Relaxed structures: Fm-3m HfC(100) on P4/mmm CoPt(101)

6 cells of HfC(100) on 5 of CoPt(101), with [03-1] along [12-1]; the film is strained by −0.3% and −4.8% in the plane and +1.0% along its normal. The learned potential PET-MAD placed the film on the substrate, for up to three pairs of terminations. DFT then relaxed up to 6 Å on each side of the interface, with the rest of the substrate held and the rest of the film rigid, and the same atoms of each slab alone.

The interface (30 C, 30 Co, 30 Hf and 30 Pt atoms), relaxed in r2SCAN+rVV10:
120
Lattice="-5.3438 4.573 0 -8.0157 -4.573 0 0 0 35.84" pbc="T T F"
Co -8.016 -3.233 6.698
Pt -12.024 -0.946 6.698
Pt -9.352 -0.946 6.698
Pt -6.68 -0.946 6.698
Pt -4.008 -0.946 6.698
Co -10.688 1.34 6.698
Co -8.016 1.34 6.698
Co -5.344 1.34 6.698
Co -2.672 1.34 6.698
Pt -6.68 3.627 6.698
Co -10.688 -1.672 8.867
Co -8.016 -1.672 8.867
Co -5.344 -1.672 8.867
Pt -12.024 0.615 8.867
Pt -9.352 0.615 8.867
Pt -6.68 0.615 8.867
Pt -4.008 0.615 8.867
Pt -1.336 0.615 8.867
Co -8.016 2.901 8.867
Co -5.344 2.901 8.867
Pt -9.352 -2.397 11.035
Pt -6.68 -2.397 11.035
Co -10.688 -0.11 11.035
Co -8.016 -0.11 11.035
Co -5.344 -0.11 11.035
Co -2.672 -0.11 11.035
Pt -9.352 2.176 11.035
Pt -6.68 2.176 11.035
Pt -4.008 2.176 11.035
Co -5.344 4.463 11.035
Co -7.959 -3.153 13.135
Co -10.627 1.423 13.146
Pt -11.982 -0.867 13.185
Pt -9.316 -0.907 13.212
Pt -6.656 -0.827 13.229
Pt -3.973 -0.829 13.233
Co -7.95 1.418 13.186
Co -2.686 1.42 13.195
Pt -6.636 3.775 13.184
Co -5.313 1.437 13.256
Pt -11.936 0.768 15.243
Co -7.812 2.998 15.24
Co -5.361 -1.553 15.303
Pt -9.236 0.705 15.276
Pt -1.275 0.902 15.333
Co -5.219 2.989 15.321
Co -10.668 -1.525 15.481
Co -7.897 -1.504 15.55
Pt -3.923 0.735 15.535
Pt -6.572 0.697 15.555
Pt -3.836 -2.12 17.242
Co -13.233 0.031 17.216
Co -10.441 0.075 17.393
Co -2.434 0.042 17.511
Pt -6.536 2.496 17.506
Pt -6.425 -2.377 17.588
Pt -9.101 -2.278 17.835
Pt -3.838 2.484 17.803
Co -5.042 0.059 17.927
Co -7.822 0.209 17.876
C -5.643 -3.167 19.843
C -1.63 -0.882 19.773
Hf -7.617 -4.29 19.864
Hf -3.611 -2.02 19.885
C -4.758 -0.119 19.932
C -7.87 0.62 19.925
C -8.766 -2.405 19.978
Hf -6.748 -1.243 20.008
Hf -9.859 -0.494 19.975
Hf -2.734 1.029 19.984
Hf -5.842 1.779 19.997
C -3.858 2.931 19.956
C -7.627 -4.303 22.222
Hf -8.739 -2.405 22.245
C -3.615 -2.015 22.226
C -9.856 -0.483 22.244
C -2.723 1.025 22.246
Hf -3.846 2.946 22.243
Hf -5.623 -3.157 22.26
C -6.728 -1.258 22.26
Hf -1.611 -0.873 22.269
Hf -4.725 -0.118 22.258
Hf -7.854 0.658 22.257
C -5.848 1.805 22.25
Hf -7.625 -4.301 24.58
C -5.621 -3.158 24.58
C -8.739 -2.396 24.58
Hf -3.618 -2.015 24.58
Hf -6.735 -1.253 24.58
C -1.614 -0.872 24.58
Hf -9.852 -0.491 24.58
C -4.731 -0.109 24.58
C -7.848 0.653 24.58
Hf -2.727 1.034 24.58
Hf -5.844 1.796 24.58
C -3.84 2.939 24.58
C -7.628 -4.302 26.936
Hf -5.621 -3.157 26.873
Hf -8.738 -2.395 26.873
C -3.62 -2.016 26.936
C -6.737 -1.254 26.936
Hf -1.613 -0.871 26.873
C -9.854 -0.492 26.936
Hf -4.73 -0.108 26.873
Hf -7.847 0.654 26.873
C -2.729 1.033 26.936
C -5.847 1.795 26.936
Hf -3.839 2.94 26.873
Hf -7.627 -4.302 29.156
C -5.624 -3.16 29.249
C -8.741 -2.398 29.249
Hf -3.619 -2.015 29.156
Hf -6.736 -1.253 29.156
C -1.616 -0.873 29.249
Hf -9.853 -0.491 29.156
C -4.733 -0.111 29.249
C -7.85 0.651 29.249
Hf -2.728 1.033 29.156
Hf -5.846 1.795 29.156
C -3.842 2.938 29.249

The strained slab of Fm-3m HfC(100) alone (30 C and 30 Hf atoms), relaxed in r2SCAN+rVV10:
60
Lattice="-5.3438 4.573 0 -8.0157 -4.573 0 0 0 22.4" pbc="T T F"
C -5.292 -2.939 6.51
C -8.409 -2.177 6.51
C -11.527 -1.415 6.51
C -1.284 -0.653 6.51
C -4.402 0.11 6.51
C -7.519 0.872 6.51
Hf -7.296 -4.082 6.598
Hf -3.288 -1.796 6.598
Hf -6.406 -1.033 6.598
Hf -9.523 -0.271 6.598
Hf -2.398 1.253 6.598
Hf -5.515 2.015 6.598
C -7.296 -4.082 8.842
C -3.288 -1.796 8.842
C -6.406 -1.033 8.842
C -9.523 -0.271 8.842
C -2.398 1.253 8.842
C -5.515 2.015 8.842
Hf -5.292 -2.939 8.886
Hf -8.409 -2.176 8.886
Hf -11.526 -1.414 8.886
Hf -1.284 -0.652 8.886
Hf -4.401 0.11 8.886
Hf -7.518 0.872 8.886
Hf -7.296 -4.082 11.2
C -5.292 -2.939 11.2
C -8.409 -2.176 11.2
Hf -3.288 -1.795 11.2
C -11.526 -1.414 11.2
Hf -6.405 -1.033 11.2
C -1.284 -0.652 11.2
Hf -9.522 -0.271 11.2
C -4.401 0.11 11.2
C -7.518 0.872 11.2
Hf -2.397 1.253 11.2
Hf -5.514 2.016 11.2
Hf -5.291 -2.937 13.494
Hf -8.408 -2.175 13.494
Hf -11.525 -1.413 13.494
Hf -1.283 -0.651 13.494
Hf -4.4 0.111 13.494
Hf -7.518 0.873 13.494
C -7.298 -4.083 13.556
C -3.29 -1.796 13.556
C -6.408 -1.034 13.556
C -9.525 -0.272 13.556
C -2.4 1.252 13.556
C -5.517 2.014 13.556
Hf -7.297 -4.082 15.777
Hf -3.289 -1.796 15.777
Hf -6.407 -1.034 15.777
Hf -9.524 -0.271 15.777
Hf -2.399 1.253 15.777
Hf -5.516 2.015 15.777
C -5.294 -2.94 15.87
C -8.411 -2.178 15.87
C -11.528 -1.416 15.87
C -1.286 -0.654 15.87
C -4.403 0.108 15.87
C -7.521 0.871 15.87
